Relaxed crystal structures

KBrO4 (Pnma), relaxed in HSE06:
{"group": "Pnma", "cell": {"a": 9.042, "b": 6.066, "c": 7.631}, "sites": [["K", "4c", 0.1787, 0.25, 0.1621], ["Br", "4c", 0.0678, 0.25, 0.6821], ["O", "4c", 0.203, 0.25, 0.5455], ["O", "4c", 0.4126, 0.25, 0.9196], ["O", "8d", 0.0787, 0.0341, 0.8049]]}

AlNbO4 (P2/c), relaxed in HSE06:
{"group": "P2/c", "cell": {"a": 4.528, "b": 5.441, "c": 4.855, "beta": 88.34}, "sites": [["Al", "2e", 0, 0.1569, 0.25], ["Nb", "2f", 0.5, 0.6879, 0.25], ["O", "4g", 0.2231, 0.1112, 0.5719], ["O", "4g", 0.2679, 0.3815, 0.0854]]}

KBrO4 (I41/a), relaxed in HSE06:
{"group": "I4_1/a", "origin": 2, "cell": {"a": 5.573, "c": 13.228}, "sites": [["K", "4a", 0, 0.25, 0.125], ["Br", "4b", 0, 0.25, 0.625], ["O", "16f", 0.0965, 0.0327, 0.6939]]}
